Relaxed surfaces of V3W4Mo4 (I4/mmm)

Miller indices refer to the conventional cell with roughly a = 3.1 Å, c = 34.4 Å. A slab's termination, or an adsorbate's site, needn't be the most stable one. Unless it was free, the lattice is the bulk crystal's, which may come from another functional.

A (1 0 11) slab (16 Mo, 12 V and 16 W atoms), relaxed in RPBE:
44
Lattice="3.1434 0 0 -1.5717 24.4172 0 0 0 21.5382" pbc="T T F"
W 1.572 0.08 7.449
W 0 19.921 7.417
W 1.572 22.206 7.398
Mo 0 2.289 7.468
Mo 0 15.368 7.481
W 1.572 17.634 7.452
V 1.572 4.507 7.619
Mo 0 6.657 7.567
Mo 0 10.974 7.583
V 1.572 13.096 7.625
V 1.572 8.806 7.686
Mo 0 0.047 9.597
V 1.572 2.243 9.597
W 1.572 15.404 9.648
W 0 17.683 9.63
W 1.572 19.945 9.599
W 0 22.225 9.586
Mo 0 4.429 9.657
V 1.572 6.618 9.693
Mo 0 8.799 9.745
V 1.572 10.968 9.727
Mo 0 13.162 9.704
V 1.572 0.029 11.811
Mo 0 2.198 11.794
V 1.572 4.38 11.846
Mo 1.572 22.253 11.834
Mo 0 6.568 11.881
V 1.572 8.755 11.941
Mo 0 10.951 11.941
W 0 15.47 11.939
W 1.572 17.732 11.908
W 0 20.011 11.89
W 1.572 13.189 11.952
V 1.572 2.192 13.852
V 1.572 6.491 13.919
V 0 22.319 13.914
Mo 0 0.024 13.955
Mo 0 4.341 13.971
Mo 0 8.708 14.07
W 1.572 10.917 14.089
W 0 13.209 14.14
W 1.572 15.494 14.121
W 0 17.781 14.086
Mo 1.572 20.047 14.057

A (1 0 11) slab with N added as an adsorbate (32 Mo, 1 N, 24 V and 32 W atoms), relaxed in RPBE with the first 44 atoms held:
89
Lattice="6.2868 0 0 -1.5717 24.4172 0 0 0 21.5382" pbc="T T F"
W 1.572 22.206 6.148
W 4.715 22.206 6.148
W 1.572 0.08 6.199
W 4.715 0.08 6.199
Mo 0 2.289 6.218
Mo 3.143 2.289 6.218
Mo 0 15.368 6.231
Mo 3.143 15.368 6.231
W 1.572 17.634 6.202
W 4.715 17.634 6.202
W 0 19.921 6.167
W 3.143 19.921 6.167
Mo 0 6.657 6.317
Mo 3.143 6.657 6.317
Mo 0 10.974 6.333
Mo 3.143 10.974 6.333
V 1.572 4.507 6.369
V 4.715 4.507 6.369
V 1.572 8.806 6.436
V 4.715 8.806 6.436
V 1.572 13.096 6.375
V 4.715 13.096 6.375
Mo 0 0.047 8.347
Mo 3.143 0.047 8.347
V 1.572 2.243 8.347
V 4.715 2.243 8.347
W 1.572 19.945 8.349
W 4.715 19.945 8.349
W 0 22.225 8.336
W 3.143 22.225 8.336
Mo 0 4.429 8.407
Mo 3.143 4.429 8.407
V 1.572 6.618 8.443
V 4.715 6.618 8.443
W 1.572 15.404 8.398
W 4.715 15.404 8.398
W 0 17.683 8.38
W 3.143 17.683 8.38
Mo 0 8.799 8.495
Mo 3.143 8.799 8.495
V 1.572 10.968 8.477
V 4.715 10.968 8.477
Mo 0 13.162 8.454
Mo 3.143 13.162 8.454
Mo 3.143 2.178 10.539
V 1.573 0.023 10.554
V 4.714 0.023 10.554
Mo 0 2.185 10.551
V 1.574 4.366 10.61
V 4.712 4.365 10.61
Mo 3.143 6.57 10.576
W 0 20.013 10.638
W 3.144 20.014 10.638
Mo 1.571 22.251 10.584
Mo 4.715 22.252 10.583
Mo 0 6.568 10.687
V 1.573 8.766 10.699
V 4.713 8.765 10.7
Mo 0 10.959 10.694
Mo 3.143 10.969 10.689
W 1.573 13.196 10.698
W 4.714 13.196 10.697
W 0 15.473 10.686
W 3.143 15.474 10.687
W 1.571 17.737 10.653
W 4.716 17.737 10.652
V 1.534 2.129 12.626
V 4.753 2.131 12.626
Mo 0 0.009 12.718
Mo 3.143 0.019 12.717
Mo 3.142 4.248 12.719
Mo -0.001 4.34 12.694
V 1.836 6.51 12.723
V 4.45 6.505 12.724
V 0.011 22.315 12.664
V 3.131 22.313 12.665
Mo 0.001 8.706 12.799
Mo 3.144 8.786 12.823
W 0 17.793 12.832
W 3.143 17.794 12.832
Mo 1.573 20.046 12.808
Mo 4.713 20.044 12.811
W 1.55 10.958 12.852
W 4.737 10.959 12.852
W -0.001 13.222 12.89
W 3.144 13.217 12.9
W 1.571 15.499 12.87
W 4.715 15.5 12.868
N 0 6.52 13.005

A (1 0 11) slab with N added as an adsorbate (32 Mo, 1 N, 24 V and 32 W atoms), relaxed in RPBE with the first 44 atoms held:
89
Lattice="6.2868 0 0 -1.5717 24.4172 0 0 0 21.5382" pbc="T T F"
W 1.572 22.206 6.148
W 4.715 22.206 6.148
W 1.572 0.08 6.199
W 4.715 0.08 6.199
Mo 0 2.289 6.218
Mo 3.143 2.289 6.218
Mo 0 15.368 6.231
Mo 3.143 15.368 6.231
W 1.572 17.634 6.202
W 4.715 17.634 6.202
W 0 19.921 6.167
W 3.143 19.921 6.167
Mo 0 6.657 6.317
Mo 3.143 6.657 6.317
Mo 0 10.974 6.333
Mo 3.143 10.974 6.333
V 1.572 4.507 6.369
V 4.715 4.507 6.369
V 1.572 8.806 6.436
V 4.715 8.806 6.436
V 1.572 13.096 6.375
V 4.715 13.096 6.375
Mo 0 0.047 8.347
Mo 3.143 0.047 8.347
V 1.572 2.243 8.347
V 4.715 2.243 8.347
W 1.572 19.945 8.349
W 4.715 19.945 8.349
W 0 22.225 8.336
W 3.143 22.225 8.336
Mo 0 4.429 8.407
Mo 3.143 4.429 8.407
V 1.572 6.618 8.443
V 4.715 6.618 8.443
W 1.572 15.404 8.398
W 4.715 15.404 8.398
W 0 17.683 8.38
W 3.143 17.683 8.38
Mo 0 8.799 8.495
Mo 3.143 8.799 8.495
V 1.572 10.968 8.477
V 4.715 10.968 8.477
Mo 0 13.162 8.454
Mo 3.143 13.162 8.454
V 4.715 0.054 10.537
V 1.572 0.028 10.584
Mo -0.004 2.219 10.555
Mo 3.147 2.219 10.555
V 1.572 4.395 10.568
V 4.715 4.393 10.575
Mo -0.001 6.57 10.624
Mo 3.144 6.57 10.624
W 1.572 17.723 10.648
W 4.714 17.723 10.648
W 0 20.008 10.643
W 3.143 19.997 10.634
Mo 1.578 22.243 10.599
Mo 4.708 22.243 10.599
V 4.715 8.75 10.688
V 1.572 8.752 10.687
Mo 0 10.944 10.693
Mo 3.143 10.944 10.693
W 1.571 13.181 10.702
W 4.715 13.181 10.702
W 0 15.462 10.687
W 3.143 15.46 10.684
V 1.572 2.326 12.613
V 4.715 2.29 12.635
V 3.144 22.295 12.624
Mo 0.021 0.02 12.735
Mo 3.121 0.02 12.736
Mo 0.007 4.368 12.744
Mo 3.136 4.367 12.744
V 1.571 6.493 12.676
V 4.716 6.493 12.675
Mo 0.001 8.703 12.827
Mo 3.142 8.705 12.828
W 1.573 10.906 12.842
W 4.714 10.901 12.84
W 0 17.769 12.833
W 3.144 17.753 12.84
Mo 1.579 19.976 12.821
Mo 4.708 19.977 12.82
V 0 22.156 12.789
W -0.001 13.196 12.891
W 3.144 13.201 12.89
W 1.57 15.477 12.868
W 4.717 15.477 12.869
N -0.001 23.802 13.785

A (1 0 11) slab with O added as an adsorbate (32 Mo, 1 O, 24 V and 32 W atoms), relaxed in RPBE with the first 44 atoms held:
89
Lattice="6.2868 0 0 -1.5717 24.4172 0 0 0 21.5382" pbc="T T F"
W 1.572 22.206 6.148
W 4.715 22.206 6.148
W 1.572 0.08 6.199
W 4.715 0.08 6.199
Mo 0 2.289 6.218
Mo 3.143 2.289 6.218
Mo 0 15.368 6.231
Mo 3.143 15.368 6.231
W 1.572 17.634 6.202
W 4.715 17.634 6.202
W 0 19.921 6.167
W 3.143 19.921 6.167
Mo 0 6.657 6.317
Mo 3.143 6.657 6.317
Mo 0 10.974 6.333
Mo 3.143 10.974 6.333
V 1.572 4.507 6.369
V 4.715 4.507 6.369
V 1.572 8.806 6.436
V 4.715 8.806 6.436
V 1.572 13.096 6.375
V 4.715 13.096 6.375
Mo 0 0.047 8.347
Mo 3.143 0.047 8.347
V 1.572 2.243 8.347
V 4.715 2.243 8.347
W 1.572 19.945 8.349
W 4.715 19.945 8.349
W 0 22.225 8.336
W 3.143 22.225 8.336
Mo 0 4.429 8.407
Mo 3.143 4.429 8.407
V 1.572 6.618 8.443
V 4.715 6.618 8.443
W 1.572 15.404 8.398
W 4.715 15.404 8.398
W 0 17.683 8.38
W 3.143 17.683 8.38
Mo 0 8.799 8.495
Mo 3.143 8.799 8.495
V 1.572 10.968 8.477
V 4.715 10.968 8.477
Mo 0 13.162 8.454
Mo 3.143 13.162 8.454
Mo 0 2.205 10.535
Mo 3.143 2.203 10.512
V 1.575 0.038 10.576
V 4.712 0.038 10.576
V 1.575 4.379 10.605
V 4.712 4.379 10.605
Mo 0 6.57 10.634
Mo 3.143 6.576 10.63
W 0.001 20.012 10.638
W 3.142 20.012 10.638
Mo 1.572 22.248 10.586
Mo 4.715 22.254 10.592
V 1.573 8.753 10.685
V 4.714 8.753 10.685
Mo 0 10.947 10.692
Mo 3.144 10.948 10.691
W 1.571 13.189 10.702
W 4.715 13.189 10.703
W 0 15.468 10.687
W 3.144 15.468 10.687
W 1.572 17.731 10.652
W 4.715 17.733 10.652
Mo 0 0.026 12.727
Mo 3.143 0.019 12.683
V 1.597 2.196 12.654
V 4.689 2.196 12.654
Mo 3.143 4.359 12.701
V 1.544 6.515 12.683
V 4.743 6.515 12.683
V -0.027 22.301 12.665
V 3.17 22.301 12.664
Mo 0 4.365 12.753
Mo 0 8.709 12.826
Mo 3.143 8.711 12.838
W 1.575 10.912 12.838
W 4.712 10.912 12.838
W 0.002 17.783 12.832
W 3.142 17.783 12.831
Mo 1.572 20.04 12.818
Mo 4.715 20.042 12.806
W 0.002 13.211 12.892
W 3.142 13.208 12.89
W 1.573 15.491 12.869
W 4.714 15.488 12.871
O -0.001 2.182 13.73

A (1 0 11) slab with O added as an adsorbate (32 Mo, 1 O, 24 V and 32 W atoms), relaxed in RPBE with the first 44 atoms held:
89
Lattice="6.2868 0 0 -1.5717 24.4172 0 0 0 21.5382" pbc="T T F"
W 1.572 22.206 6.148
W 4.715 22.206 6.148
W 1.572 0.08 6.199
W 4.715 0.08 6.199
Mo 0 2.289 6.218
Mo 3.143 2.289 6.218
Mo 0 15.368 6.231
Mo 3.143 15.368 6.231
W 1.572 17.634 6.202
W 4.715 17.634 6.202
W 0 19.921 6.167
W 3.143 19.921 6.167
Mo 0 6.657 6.317
Mo 3.143 6.657 6.317
Mo 0 10.974 6.333
Mo 3.143 10.974 6.333
V 1.572 4.507 6.369
V 4.715 4.507 6.369
V 1.572 8.806 6.436
V 4.715 8.806 6.436
V 1.572 13.096 6.375
V 4.715 13.096 6.375
Mo 0 0.047 8.347
Mo 3.143 0.047 8.347
V 1.572 2.243 8.347
V 4.715 2.243 8.347
W 1.572 19.945 8.349
W 4.715 19.945 8.349
W 0 22.225 8.336
W 3.143 22.225 8.336
Mo 0 4.429 8.407
Mo 3.143 4.429 8.407
V 1.572 6.618 8.443
V 4.715 6.618 8.443
W 1.572 15.404 8.398
W 4.715 15.404 8.398
W 0 17.683 8.38
W 3.143 17.683 8.38
Mo 0 8.799 8.495
Mo 3.143 8.799 8.495
V 1.572 10.968 8.477
V 4.715 10.968 8.477
Mo 0 13.162 8.454
Mo 3.143 13.162 8.454
V 4.715 0.052 10.549
V 1.572 0.031 10.598
Mo -0.003 2.214 10.553
Mo 3.147 2.214 10.553
V 1.572 4.398 10.57
V 4.715 4.389 10.583
Mo -0.001 6.57 10.623
Mo 3.144 6.57 10.624
W 0 20.007 10.639
W 3.143 20.002 10.633
Mo 1.575 22.246 10.595
Mo 4.711 22.246 10.595
V 1.572 8.753 10.689
V 4.715 8.751 10.688
Mo 0 10.946 10.693
Mo 3.143 10.945 10.693
W 1.572 13.184 10.702
W 4.715 13.184 10.702
W 0 15.464 10.686
W 3.143 15.464 10.685
W 1.572 17.726 10.651
W 4.714 17.726 10.651
V 4.715 2.234 12.623
V 1.571 2.334 12.601
V 3.143 22.292 12.623
Mo 3.15 0.033 12.736
Mo 6.28 0.033 12.736
Mo 0.002 4.373 12.743
Mo 3.141 4.373 12.743
V 1.571 6.49 12.676
V 4.716 6.493 12.675
Mo 0.001 8.705 12.827
Mo 3.142 8.707 12.827
W 1.572 10.91 12.842
W 4.715 10.906 12.839
W 0 17.771 12.835
W 3.144 17.759 12.84
Mo 1.573 20.004 12.806
Mo 4.714 20.005 12.807
V 0 22.213 12.76
W -0.001 13.202 12.89
W 3.144 13.206 12.89
W 1.57 15.484 12.87
W 4.717 15.485 12.87
O -0.001 23.767 13.883

A (110) slab (16 Mo, 12 V and 16 W atoms), relaxed in RPBE:
44
Lattice="4.4454 0 0 -2.2227 17.2425 0 0 0 21.4082" pbc="T T F"
Mo 2.223 4.674 7.401
W 0 6.233 7.405
W 2.223 7.846 7.371
W 0 9.396 7.371
W 2.223 11.009 7.405
Mo 0 12.568 7.401
Mo 2.223 1.564 7.489
Mo 0 15.679 7.489
V 0 0 7.598
V 0 3.089 7.554
V 2.223 14.153 7.554
V 2.223 0 9.603
Mo 0 1.548 9.622
V 2.223 3.076 9.589
Mo 0 4.634 9.586
W 2.223 6.203 9.566
W 0 7.825 9.568
W 2.223 9.417 9.568
W 0 11.04 9.566
Mo 2.223 12.608 9.586
V 0 14.167 9.589
Mo 2.223 15.694 9.622
V 0 0 11.805
Mo 2.223 1.548 11.786
V 0 3.076 11.82
Mo 2.223 4.634 11.822
W 0 6.203 11.842
W 2.223 7.825 11.84
W 0 9.417 11.84
W 2.223 11.04 11.842
Mo 0 12.608 11.822
V 2.223 14.167 11.82
Mo 0 15.694 11.786
V 2.223 0 13.811
Mo 0 1.564 13.919
V 2.223 3.089 13.855
V 0 14.153 13.855
Mo 2.223 15.679 13.919
Mo 0 4.674 14.007
W 2.223 6.233 14.003
W 0 7.846 14.037
W 2.223 9.396 14.037
W 0 11.009 14.003
Mo 2.223 12.568 14.007

A (110) slab with N added as an adsorbate (32 Mo, 1 N, 24 V and 32 W atoms), relaxed in RPBE with the first 44 atoms held:
89
Lattice="8.8909 0 0 -2.2227 17.2425 0 0 0 21.4082" pbc="T T F"
W 2.223 7.846 6.121
W 6.668 7.846 6.121
W 0 9.396 6.121
W 4.445 9.396 6.121
Mo 2.223 1.564 6.239
Mo 6.668 1.564 6.239
Mo 2.223 4.674 6.151
Mo 6.668 4.674 6.151
W 0 6.233 6.155
W 4.445 6.233 6.155
W 2.223 11.009 6.155
W 6.668 11.009 6.155
Mo 0 12.568 6.151
Mo 4.445 12.568 6.151
Mo 0 15.679 6.239
Mo 4.445 15.679 6.239
V 0 0 6.348
V 4.445 0 6.348
V 0 3.089 6.304
V 4.445 3.089 6.304
V 2.223 14.153 6.304
V 6.668 14.153 6.304
V 2.223 3.076 8.339
V 6.668 3.076 8.339
Mo 0 4.634 8.336
Mo 4.445 4.634 8.336
W 2.223 6.203 8.316
W 6.668 6.203 8.316
W 0 7.825 8.318
W 4.445 7.825 8.318
W 2.223 9.417 8.318
W 6.668 9.417 8.318
W 0 11.04 8.316
W 4.445 11.04 8.316
Mo 2.223 12.608 8.336
Mo 6.668 12.608 8.336
V 0 14.167 8.339
V 4.445 14.167 8.339
V 2.223 0 8.353
V 6.668 0 8.353
Mo 0 1.548 8.372
Mo 4.445 1.548 8.372
Mo 2.223 15.694 8.372
Mo 6.668 15.694 8.372
Mo 2.223 4.662 10.548
Mo -0.001 15.649 10.507
Mo 4.446 15.695 10.529
Mo 2.223 1.543 10.594
Mo 6.668 1.548 10.556
V 0.006 3.084 10.579
V 4.44 3.083 10.578
Mo 6.668 4.632 10.564
W -0.004 6.214 10.588
W 4.45 6.215 10.589
W 2.222 7.835 10.583
W 6.668 7.831 10.582
W 0 9.416 10.585
W 4.446 9.419 10.585
W 2.223 11.036 10.585
W 6.669 11.034 10.586
Mo 0 12.591 10.565
Mo 4.446 12.602 10.564
V 2.229 14.152 10.56
V 6.661 14.15 10.562
V -2.218 17.228 10.561
V 2.218 17.227 10.56
V 6.669 0.022 12.586
Mo 0.036 1.561 12.619
Mo 4.41 1.557 12.619
V 6.667 3.069 12.625
V 0.002 14.067 12.621
V 4.444 14.112 12.604
V -0.001 16.909 12.625
V 2.227 3.395 12.689
Mo 2.255 15.605 12.658
Mo 6.631 15.604 12.659
Mo -0.027 4.724 12.753
Mo 4.474 4.724 12.754
W 2.223 6.294 12.767
W 6.666 6.276 12.756
W -0.005 7.864 12.792
W 4.45 7.871 12.791
W 2.221 9.406 12.79
W 6.671 9.408 12.785
W 0.002 10.984 12.767
W 4.445 10.996 12.756
Mo 2.224 12.544 12.755
Mo 6.667 12.541 12.758
N 2.223 1.529 12.891

A (110) slab with N added as an adsorbate (32 Mo, 1 N, 24 V and 32 W atoms), relaxed in RPBE with the first 44 atoms held:
89
Lattice="8.8909 0 0 -2.2227 17.2425 0 0 0 21.4082" pbc="T T F"
W 2.223 7.846 6.121
W 6.668 7.846 6.121
W 0 9.396 6.121
W 4.445 9.396 6.121
Mo 2.223 1.564 6.239
Mo 6.668 1.564 6.239
Mo 2.223 4.674 6.151
Mo 6.668 4.674 6.151
W 0 6.233 6.155
W 4.445 6.233 6.155
W 2.223 11.009 6.155
W 6.668 11.009 6.155
Mo 0 12.568 6.151
Mo 4.445 12.568 6.151
Mo 0 15.679 6.239
Mo 4.445 15.679 6.239
V 0 0 6.348
V 4.445 0 6.348
V 0 3.089 6.304
V 4.445 3.089 6.304
V 2.223 14.153 6.304
V 6.668 14.153 6.304
V 2.223 3.076 8.339
V 6.668 3.076 8.339
Mo 0 4.634 8.336
Mo 4.445 4.634 8.336
W 2.223 6.203 8.316
W 6.668 6.203 8.316
W 0 7.825 8.318
W 4.445 7.825 8.318
W 2.223 9.417 8.318
W 6.668 9.417 8.318
W 0 11.04 8.316
W 4.445 11.04 8.316
Mo 2.223 12.608 8.336
Mo 6.668 12.608 8.336
V 0 14.167 8.339
V 4.445 14.167 8.339
V 2.223 0 8.353
V 6.668 0 8.353
Mo 0 1.548 8.372
Mo 4.445 1.548 8.372
Mo 2.223 15.694 8.372
Mo 6.668 15.694 8.372
V 8.886 -0.002 10.549
Mo 2.223 1.53 10.511
Mo 6.668 1.554 10.532
Mo 0.001 15.687 10.535
Mo 4.444 15.691 10.531
V 2.227 17.241 10.547
V 0.005 3.075 10.582
V 4.439 3.075 10.582
Mo 2.222 4.644 10.553
Mo 6.668 4.638 10.579
W 0.007 6.205 10.606
W 4.438 6.205 10.606
W 6.668 7.821 10.591
W 2.223 7.854 10.559
W -0.005 9.417 10.587
W 4.451 9.416 10.587
W 2.223 11.043 10.592
W 6.669 11.041 10.588
Mo 0.002 12.606 10.57
Mo 4.445 12.606 10.568
V 2.225 14.162 10.566
V 6.667 14.164 10.566
V 2.224 0.004 12.544
V 6.667 3.109 12.628
V 0.005 14.148 12.606
V 4.443 14.151 12.606
V 4.441 17.225 12.563
Mo -0.016 1.549 12.651
Mo 4.458 1.545 12.65
V 2.221 3.061 12.673
W -0.001 11.012 12.75
W 4.449 11.014 12.749
Mo 6.67 12.583 12.745
Mo 2.229 15.673 12.658
Mo 6.662 15.678 12.655
Mo 4.445 4.648 12.793
Mo -0.001 4.65 12.794
W 6.667 6.202 12.765
W 2.222 6.259 12.809
W -0.011 7.845 12.78
W 4.456 7.843 12.781
W 2.224 9.394 12.769
W 6.669 9.415 12.784
Mo 2.223 12.57 12.757
N 2.22 4.577 13.788

A (110) slab with N added as an adsorbate (32 Mo, 1 N, 24 V and 32 W atoms), relaxed in RPBE with the first 44 atoms held:
89
Lattice="8.8909 0 0 -2.2227 17.2425 0 0 0 21.4082" pbc="T T F"
W 2.223 7.846 6.121
W 6.668 7.846 6.121
W 0 9.396 6.121
W 4.445 9.396 6.121
Mo 2.223 1.564 6.239
Mo 6.668 1.564 6.239
Mo 2.223 4.674 6.151
Mo 6.668 4.674 6.151
W 0 6.233 6.155
W 4.445 6.233 6.155
W 2.223 11.009 6.155
W 6.668 11.009 6.155
Mo 0 12.568 6.151
Mo 4.445 12.568 6.151
Mo 0 15.679 6.239
Mo 4.445 15.679 6.239
V 0 0 6.348
V 4.445 0 6.348
V 0 3.089 6.304
V 4.445 3.089 6.304
V 2.223 14.153 6.304
V 6.668 14.153 6.304
V 2.223 3.076 8.339
V 6.668 3.076 8.339
Mo 0 4.634 8.336
Mo 4.445 4.634 8.336
W 2.223 6.203 8.316
W 6.668 6.203 8.316
W 0 7.825 8.318
W 4.445 7.825 8.318
W 2.223 9.417 8.318
W 6.668 9.417 8.318
W 0 11.04 8.316
W 4.445 11.04 8.316
Mo 2.223 12.608 8.336
Mo 6.668 12.608 8.336
V 0 14.167 8.339
V 4.445 14.167 8.339
V 2.223 0 8.353
V 6.668 0 8.353
Mo 0 1.548 8.372
Mo 4.445 1.548 8.372
Mo 2.223 15.694 8.372
Mo 6.668 15.694 8.372
V 4.452 -0.001 10.54
Mo 2.22 1.553 10.54
Mo 6.658 1.559 10.549
V 0.003 3.098 10.545
V 6.672 14.144 10.544
Mo -0.002 15.69 10.54
Mo 4.437 15.683 10.549
V 8.875 -0.001 10.561
V 4.441 3.079 10.554
Mo 2.231 4.637 10.565
Mo 6.662 4.636 10.565
W 0.004 6.205 10.592
W 4.445 6.209 10.588
W 2.224 7.826 10.589
W 6.669 7.825 10.591
W 0.001 9.415 10.59
W 4.448 9.419 10.589
W 2.221 11.035 10.588
W 6.674 11.036 10.592
Mo 0.008 12.606 10.564
Mo 4.441 12.606 10.565
V 2.219 14.163 10.553
V 2.305 -0.001 12.545
V 2.262 3.107 12.624
V 6.644 3.098 12.583
V 0.042 14.134 12.626
V 4.424 14.143 12.582
V 6.502 0.002 12.681
Mo -0.038 1.514 12.724
Mo 4.4 1.587 12.692
Mo 0.016 4.649 12.725
W 4.448 11.007 12.749
Mo 6.687 12.595 12.725
Mo 2.178 15.656 12.69
Mo 6.632 15.727 12.728
Mo 4.439 4.697 12.757
W 2.227 6.247 12.758
W 6.667 6.233 12.751
W 0.001 7.844 12.786
W 4.45 7.852 12.788
W 2.221 9.393 12.788
W 6.674 9.395 12.787
W 0.002 10.997 12.761
Mo 2.214 12.545 12.758
N 5.912 17.24 13.738

A (110) slab with O added as an adsorbate (32 Mo, 1 O, 24 V and 32 W atoms), relaxed in RPBE with the first 44 atoms held:
89
Lattice="8.8909 0 0 -2.2227 17.2425 0 0 0 21.4082" pbc="T T F"
W 2.223 7.846 6.121
W 6.668 7.846 6.121
W 0 9.396 6.121
W 4.445 9.396 6.121
Mo 2.223 1.564 6.239
Mo 6.668 1.564 6.239
Mo 2.223 4.674 6.151
Mo 6.668 4.674 6.151
W 0 6.233 6.155
W 4.445 6.233 6.155
W 2.223 11.009 6.155
W 6.668 11.009 6.155
Mo 0 12.568 6.151
Mo 4.445 12.568 6.151
Mo 0 15.679 6.239
Mo 4.445 15.679 6.239
V 0 0 6.348
V 4.445 0 6.348
V 0 3.089 6.304
V 4.445 3.089 6.304
V 2.223 14.153 6.304
V 6.668 14.153 6.304
V 2.223 3.076 8.339
V 6.668 3.076 8.339
Mo 0 4.634 8.336
Mo 4.445 4.634 8.336
W 2.223 6.203 8.316
W 6.668 6.203 8.316
W 0 7.825 8.318
W 4.445 7.825 8.318
W 2.223 9.417 8.318
W 6.668 9.417 8.318
W 0 11.04 8.316
W 4.445 11.04 8.316
Mo 2.223 12.608 8.336
Mo 6.668 12.608 8.336
V 0 14.167 8.339
V 4.445 14.167 8.339
V 2.223 0 8.353
V 6.668 0 8.353
Mo 0 1.548 8.372
Mo 4.445 1.548 8.372
Mo 2.223 15.694 8.372
Mo 6.668 15.694 8.372
Mo 2.223 1.554 10.525
Mo 6.667 1.551 10.544
Mo 2.223 4.652 10.548
Mo 0.002 15.676 10.511
Mo 4.444 15.697 10.536
V 4.437 -0.001 10.564
V 0.009 3.078 10.583
V 4.435 3.08 10.58
Mo 6.667 4.631 10.569
W -0.002 6.203 10.587
W 4.447 6.205 10.587
W 2.222 7.829 10.59
W 6.668 7.826 10.587
W 0 9.416 10.589
W 4.446 9.416 10.588
W 2.223 11.037 10.59
W 6.668 11.04 10.588
Mo 0.002 12.604 10.568
Mo 4.445 12.608 10.568
V 2.223 14.167 10.561
V 6.669 14.167 10.565
V -2.214 17.24 10.567
V 6.668 0.031 12.573
V 6.665 3.054 12.613
V 4.441 14.135 12.605
V 0.008 14.17 12.592
Mo 6.674 15.681 12.647
V 0 17.228 12.632
Mo -0.006 1.558 12.685
Mo 4.458 1.556 12.684
V 2.225 3.108 12.687
Mo 0 4.669 12.74
Mo 4.446 4.667 12.742
W 2.223 6.224 12.74
Mo 2.226 12.568 12.747
Mo 6.666 12.57 12.746
Mo 2.218 15.68 12.652
W 6.668 6.242 12.755
W -0.004 7.846 12.783
W 4.45 7.849 12.783
W 2.22 9.396 12.787
W 6.671 9.403 12.78
W 0.002 11.01 12.756
W 4.445 11.004 12.751
O 2.193 1.537 13.74

A (110) slab with O added as an adsorbate (32 Mo, 1 O, 24 V and 32 W atoms), relaxed in RPBE with the first 44 atoms held:
89
Lattice="8.8909 0 0 -2.2227 17.2425 0 0 0 21.4082" pbc="T T F"
W 2.223 7.846 6.121
W 6.668 7.846 6.121
W 0 9.396 6.121
W 4.445 9.396 6.121
Mo 2.223 1.564 6.239
Mo 6.668 1.564 6.239
Mo 2.223 4.674 6.151
Mo 6.668 4.674 6.151
W 0 6.233 6.155
W 4.445 6.233 6.155
W 2.223 11.009 6.155
W 6.668 11.009 6.155
Mo 0 12.568 6.151
Mo 4.445 12.568 6.151
Mo 0 15.679 6.239
Mo 4.445 15.679 6.239
V 0 0 6.348
V 4.445 0 6.348
V 0 3.089 6.304
V 4.445 3.089 6.304
V 2.223 14.153 6.304
V 6.668 14.153 6.304
V 2.223 3.076 8.339
V 6.668 3.076 8.339
Mo 0 4.634 8.336
Mo 4.445 4.634 8.336
W 2.223 6.203 8.316
W 6.668 6.203 8.316
W 0 7.825 8.318
W 4.445 7.825 8.318
W 2.223 9.417 8.318
W 6.668 9.417 8.318
W 0 11.04 8.316
W 4.445 11.04 8.316
Mo 2.223 12.608 8.336
Mo 6.668 12.608 8.336
V 0 14.167 8.339
V 4.445 14.167 8.339
V 2.223 0 8.353
V 6.668 0 8.353
Mo 0 1.548 8.372
Mo 4.445 1.548 8.372
Mo 2.223 15.694 8.372
Mo 6.668 15.694 8.372
V 0.008 0 10.538
Mo 2.217 1.558 10.544
Mo 6.667 1.555 10.539
Mo -0.005 15.685 10.543
Mo 4.446 15.687 10.539
V 4.437 0 10.571
V -0.002 3.08 10.558
V 4.451 3.084 10.551
Mo 2.219 4.634 10.566
Mo 6.673 4.637 10.565
W -0.001 6.208 10.588
W 4.448 6.203 10.592
W 2.224 7.826 10.59
W 6.669 7.826 10.588
W 0.002 9.419 10.589
W 4.446 9.414 10.589
W 2.227 11.038 10.592
W 6.667 11.035 10.589
Mo -0.002 12.608 10.566
Mo 4.451 12.605 10.566
V 2.23 14.157 10.551
V 6.667 14.163 10.557
V 6.754 -0.001 12.54
V 2.2 3.104 12.584
V 6.677 3.1 12.62
V -0.02 14.139 12.583
V 4.457 14.141 12.622
V 2.106 0.001 12.656
Mo 4.437 1.534 12.712
Mo -0.018 1.579 12.68
Mo 4.466 4.648 12.731
W 0.004 11.01 12.749
Mo 2.245 12.597 12.73
Mo 2.217 15.708 12.713
Mo 6.653 15.664 12.678
Mo -0.003 4.689 12.753
W 2.224 6.23 12.75
W 6.671 6.245 12.759
W 4.445 7.843 12.786
W 0.003 7.851 12.786
W 2.228 9.396 12.788
W 6.666 9.394 12.786
W 4.446 11 12.76
Mo 6.665 12.552 12.754
O 1.415 17.241 13.818
